Relaxed surfaces of MgZn7O8 (P3m1)

Miller indices refer to the conventional cell with roughly a = 6.5 Å, c = 5.2 Å. A slab's termination, or an adsorbate's site, needn't be the most stable one. Unless it was free, the lattice is the bulk crystal's, which may come from another functional.

A (10-10) slab (2 Mg, 16 O and 14 Zn atoms), relaxed in r2SCAN with the first 20 atoms held:
32
Lattice="5.199 0 0 0 6.4781 0 0 0 23.6752" pbc="T T F"
O 1.999 1.618 5.931
O 1.999 4.86 5.931
Zn 0.173 1.621 6.182
Zn 0.173 4.858 6.182
Zn 2.595 0 6.766
O 4.58 0 6.832
Zn 2.582 3.239 6.766
O 4.564 3.239 6.813
Mg 0.002 0 8.719
O 1.974 0 8.719
O 1.976 3.239 8.72
Zn 5.191 3.239 8.727
O 4.582 1.611 9.649
O 4.582 4.867 9.649
Zn 2.605 1.621 9.655
Zn 2.605 4.857 9.655
O 1.976 1.62 11.524
Zn 5.191 1.627 11.52
O 1.976 4.858 11.524
Zn 5.191 4.851 11.52
Zn 2.625 0 12.404
O 4.587 0 12.443
Zn 2.637 3.239 12.4
O 4.599 3.239 12.47
O 1.969 0 14.312
O 1.981 3.239 14.311
Zn 5.192 0 14.428
Mg 0.03 3.239 14.389
Zn 2.788 1.613 14.932
Zn 2.788 4.865 14.932
O 4.603 1.631 15.206
O 4.603 4.847 15.206

A (10-10) slab with H added as an adsorbate (1 H, 2 Mg, 16 O and 14 Zn atoms, net moment 0.1 μB), relaxed in r2SCAN with the first 20 atoms held:
33
Lattice="5.199 0 0 0 6.4781 0 0 0 23.6752" pbc="T T F"
O 4.578 1.633 5.952
O 4.578 4.845 5.952
Zn 2.761 1.613 6.201
Zn 2.761 4.865 6.201
Zn 5.158 0 6.739
O 1.941 0 6.821
O 1.952 3.239 6.822
Mg 5.197 3.239 6.783
Zn 2.595 0 8.716
O 4.577 0 8.716
Zn 2.605 3.239 8.717
O 4.582 3.239 8.706
O 1.976 1.62 9.651
Zn 5.191 1.627 9.655
O 1.976 4.858 9.651
Zn 5.191 4.851 9.655
Zn 2.605 1.621 11.52
O 4.582 1.611 11.526
Zn 2.605 4.857 11.52
O 4.582 4.867 11.526
Zn 0.003 3.244 12.409
Mg 0.013 6.474 12.42
O 1.984 3.245 12.486
O 1.982 6.472 12.486
O 4.604 0.011 14.322
Zn 2.635 0.101 14.348
Zn 2.624 3.15 14.349
O 4.59 3.246 14.341
Zn 0.162 1.63 15.063
Zn 5.158 4.869 15.227
O 2.011 1.623 15.326
O 1.981 4.867 15.291
H 2.297 4.863 16.207

A (10-10) slab with H added as an adsorbate (1 H, 2 Mg, 16 O and 14 Zn atoms, net moment 0.2 μB), relaxed in r2SCAN with the first 20 atoms held:
33
Lattice="5.199 0 0 0 6.4781 0 0 0 23.6752" pbc="T T F"
O 1.999 1.618 5.931
O 1.999 4.86 5.931
Zn 0.173 1.621 6.182
Zn 0.173 4.858 6.182
Zn 2.595 0 6.766
O 4.58 0 6.832
Zn 2.582 3.239 6.766
O 4.564 3.239 6.813
Mg 0.002 0 8.719
O 1.974 0 8.719
O 1.976 3.239 8.72
Zn 5.191 3.239 8.727
O 4.582 1.611 9.649
O 4.582 4.867 9.649
Zn 2.605 1.621 9.655
Zn 2.605 4.857 9.655
O 1.976 1.62 11.524
Zn 5.191 1.627 11.52
O 1.976 4.858 11.524
Zn 5.191 4.851 11.52
Zn 2.619 3.245 12.421
Zn 2.604 6.471 12.419
O 4.593 3.247 12.507
O 4.581 6.47 12.476
Zn 0.014 0.105 14.34
O 1.986 3.246 14.346
O 1.979 6.473 14.337
Mg 0.031 3.189 14.37
Zn 2.757 1.614 15.037
O 4.598 1.633 15.287
Zn 2.545 4.866 15.258
O 4.583 4.86 15.293
H 4.876 4.941 16.212

A (10-10) slab (2 Mg, 16 O and 14 Zn atoms), relaxed in HSE06+D4 with the first 20 atoms held:
32
Lattice="5.199 0 0 0 6.4781 0 0 0 23.6752" pbc="T T F"
O 4.578 1.633 5.952
O 4.578 4.845 5.952
Zn 2.761 1.613 6.201
Zn 2.761 4.865 6.201
Zn 5.158 0 6.739
O 1.941 0 6.821
O 1.952 3.239 6.822
Mg 5.197 3.239 6.783
Zn 2.595 0 8.716
O 4.577 0 8.716
Zn 2.605 3.239 8.717
O 4.582 3.239 8.706
O 1.976 1.62 9.651
Zn 5.191 1.627 9.655
O 1.976 4.858 9.651
Zn 5.191 4.851 9.655
Zn 2.605 1.621 11.52
O 4.582 1.611 11.526
Zn 2.605 4.857 11.52
O 4.582 4.867 11.526
Mg 0.022 0 12.398
O 1.984 0 12.441
Zn 0.024 3.239 12.387
O 1.99 3.239 12.448
O 4.61 0 14.291
O 4.596 3.239 14.313
Zn 2.629 0 14.391
Zn 2.619 3.239 14.399
Zn 0.198 1.62 14.946
Zn 0.198 4.858 14.946
O 2.022 1.617 15.215
O 2.022 4.861 15.215

A (10-10) slab with H added as an adsorbate (1 H, 2 Mg, 16 O and 14 Zn atoms, net moment 1 μB), relaxed in HSE06+D4 with the first 20 atoms held:
33
Lattice="5.199 0 0 0 6.4781 0 0 0 23.6752" pbc="T T F"
O 4.578 1.633 5.952
O 4.578 4.845 5.952
Zn 2.761 1.613 6.201
Zn 2.761 4.865 6.201
Zn 5.158 0 6.739
O 1.941 0 6.821
O 1.952 3.239 6.822
Mg 5.197 3.239 6.783
Zn 2.595 0 8.716
O 4.577 0 8.716
Zn 2.605 3.239 8.717
O 4.582 3.239 8.706
O 1.976 1.62 9.651
Zn 5.191 1.627 9.655
O 1.976 4.858 9.651
Zn 5.191 4.851 9.655
Zn 2.605 1.621 11.52
O 4.582 1.611 11.526
Zn 2.605 4.857 11.52
O 4.582 4.867 11.526
O 1.976 3.245 12.445
Zn 5.197 3.252 12.424
Mg 0.006 6.465 12.427
O 1.968 6.473 12.443
O 4.579 0.002 14.292
Zn 2.617 0.083 14.319
Zn 2.607 3.179 14.325
O 4.569 3.269 14.315
Zn 0.116 1.633 15.006
O 1.965 1.628 15.225
O 1.927 4.872 15.21
Zn 5.053 4.881 15.407
H 2.281 4.873 16.109

A (10-10) slab with H added as an adsorbate (1 H, 2 Mg, 16 O and 14 Zn atoms), relaxed in HSE06+D4 with the first 20 atoms held:
33
Lattice="5.199 0 0 0 6.4781 0 0 0 23.6752" pbc="T T F"
O 4.578 1.633 5.952
O 4.578 4.845 5.952
Zn 2.761 1.613 6.201
Zn 2.761 4.865 6.201
Zn 5.158 0 6.739
O 1.941 0 6.821
O 1.952 3.239 6.822
Mg 5.197 3.239 6.783
Zn 2.595 0 8.716
O 4.577 0 8.716
Zn 2.605 3.239 8.717
O 4.582 3.239 8.706
O 1.976 1.62 9.651
Zn 5.191 1.627 9.655
O 1.976 4.858 9.651
Zn 5.191 4.851 9.655
Zn 2.605 1.621 11.52
O 4.582 1.611 11.526
Zn 2.605 4.857 11.52
O 4.582 4.867 11.526
Zn 0.005 3.244 12.403
Mg 0.012 6.474 12.408
O 1.984 3.245 12.474
O 1.974 6.472 12.471
O 4.604 0.009 14.302
Zn 2.636 0.096 14.33
Zn 2.626 3.154 14.336
O 4.592 3.247 14.33
Zn 0.15 1.626 15.061
Zn 5.154 4.871 15.219
O 2.002 1.621 15.288
O 1.977 4.867 15.277
H 2.288 4.865 16.191
